Relaxed structures from a DFT study of the recoil ejection of Cu from the surface of initially bare Cu(111), then modified (added H: 13.7 per nm²)

They can include metastable forms, forms that only their symmetry keeps from distorting, and reference structures, such as a clean host or a free molecule. Many lattices were held, and may come from another functional. Learned potentials proposed many of the starting structures, and made any amorphous part.

A slab (60 Cu and 9 H atoms), relaxed in r2SCAN with the first 24 atoms held:
69
Lattice="8.7209 0 0 -4.3605 7.5525 0 0 0 23.2" pbc="T T F"
Cu 2.907 0 2
Cu 7.267 0 2
Cu 0.727 1.259 2
Cu 5.087 1.259 2
Cu -1.454 2.518 2
Cu 2.907 2.518 2
Cu 0.727 3.776 2
Cu 5.087 3.776 2
Cu -1.454 5.035 2
Cu 2.907 5.035 2
Cu -3.634 6.294 2
Cu 0.727 6.294 2
Cu 1.454 0 4.056
Cu 5.814 0 4.056
Cu -0.727 1.259 4.056
Cu 3.634 1.259 4.056
Cu 1.453 2.518 4.056
Cu 5.814 2.518 4.056
Cu -0.727 3.776 4.056
Cu 3.634 3.776 4.056
Cu -2.907 5.035 4.056
Cu 1.453 5.035 4.056
Cu -0.727 6.294 4.056
Cu 3.634 6.294 4.056
Cu 8.717 0.001 6.108
Cu 2.178 1.253 6.116
Cu 6.542 1.254 6.11
Cu -0.007 2.509 6.109
Cu 4.355 2.517 6.11
Cu 2.183 3.773 6.108
Cu 6.54 3.776 6.118
Cu -0.005 5.035 6.111
Cu 4.356 5.025 6.109
Cu -2.178 6.29 6.11
Cu 2.176 6.289 6.115
Cu -0.004 7.546 6.109
Cu 5.078 1.244 8.139
Cu 0.72 3.779 8.137
Cu -3.629 6.29 8.136
Cu 0.724 1.262 8.198
Cu 2.899 2.518 8.198
Cu 7.259 2.509 8.197
Cu 5.083 3.766 8.197
Cu -1.453 5.037 8.202
Cu 2.91 5.035 8.198
Cu 0.718 6.289 8.205
Cu -1.454 7.543 8.205
Cu 2.91 7.546 8.198
Cu 1.469 0.03 10.252
Cu 3.581 1.258 10.254
Cu 5.768 2.441 10.26
Cu 1.408 2.59 10.263
Cu -0.777 3.773 10.256
Cu 5.831 4.996 10.256
Cu 1.47 5.065 10.252
Cu 3.717 6.292 10.263
Cu 1.475 7.511 10.254
Cu 7.991 1.258 10.428
Cu 3.633 3.774 10.429
Cu -0.729 6.291 10.443
H 2.849 0.081 11.231
H 6.482 1.207 11.195
H 4.342 2.442 11.195
H -0.018 2.587 11.202
H 2.124 3.819 11.198
H -1.507 4.947 11.233
H 4.425 5.055 11.203
H 0.825 6.286 11.23
H -4.298 7.527 11.198
